Relaxed structures from a DFT study of the reaction SiH4* → SiH3* + H* on Mo(110) precovered with 8.9 Cl per nm²

They can include metastable forms and reference structures, such as a clean host or a free molecule. Learned potentials proposed many of the starting structures, and made any amorphous part.

A slab (Cl10Mo64), relaxed in rev-vdW-DF2 with the first 32 atoms held:
74
Lattice="10.9074 0 0 -3.6358 10.2836 0 0 0 22.5" pbc="T T F"
Mo 0 0 6
Mo 2.727 0 6
Mo 5.454 0 6
Mo 8.181 0 6
Mo -0.909 2.571 6
Mo 1.818 2.571 6
Mo 4.545 2.571 6
Mo 7.272 2.571 6
Mo -1.818 5.142 6
Mo 0.909 5.142 6
Mo 3.636 5.142 6
Mo 6.363 5.142 6
Mo -2.727 7.713 6
Mo 0 7.713 6
Mo 2.727 7.713 6
Mo 5.454 7.713 6
Mo 0.909 1.285 8.226
Mo 3.636 1.285 8.226
Mo 6.363 1.285 8.226
Mo 9.089 1.285 8.226
Mo 0 3.856 8.226
Mo 2.727 3.856 8.226
Mo 5.454 3.856 8.226
Mo 8.181 3.856 8.226
Mo -0.909 6.427 8.226
Mo 1.818 6.427 8.226
Mo 4.545 6.427 8.226
Mo 7.272 6.427 8.226
Mo -1.818 8.998 8.226
Mo 0.909 8.998 8.226
Mo 3.636 8.998 8.226
Mo 6.363 8.998 8.226
Mo 1.817 2.565 10.346
Mo 5.451 7.726 10.349
Mo 10.898 0.011 10.431
Mo 0.927 5.126 10.445
Mo 3.64 5.143 10.417
Mo 6.357 5.155 10.445
Mo -2.733 7.733 10.41
Mo 8.178 0.006 10.52
Mo -0.907 2.58 10.525
Mo 4.543 2.582 10.459
Mo 7.266 2.575 10.544
Mo -1.796 5.131 10.5
Mo 0.004 7.708 10.496
Mo 2.725 7.708 10.502
Mo -0.927 10.272 10.46
Mo 1.836 10.269 10.55
Mo 0.996 1.467 12.529
Mo 2.576 3.748 12.507
Mo 4.637 6.597 12.503
Mo 6.305 8.837 12.546
Mo -0.896 6.408 12.569
Mo 7.34 6.396 12.586
Mo -1.865 9.015 12.64
Mo 3.658 1.261 12.653
Mo 6.326 1.316 12.668
Mo 5.366 3.94 12.74
Mo 8.136 3.898 12.653
Mo 1.838 6.404 12.677
Mo 0.855 8.979 12.665
Mo 9.121 1.2 12.772
Mo -0.091 3.933 12.828
Mo 3.579 9.017 12.915
Cl 10.854 0.054 14.335
Cl 3.574 5.193 14.301
Cl 4.973 2.249 14.607
Cl 1.457 2.944 14.612
Cl 6.913 5.001 14.609
Cl 5.165 7.913 14.612
Cl -0.53 9.83 14.608
Cl 7.538 0.491 14.686
Cl 9.331 3.083 14.651
Cl 1.946 7.955 14.662
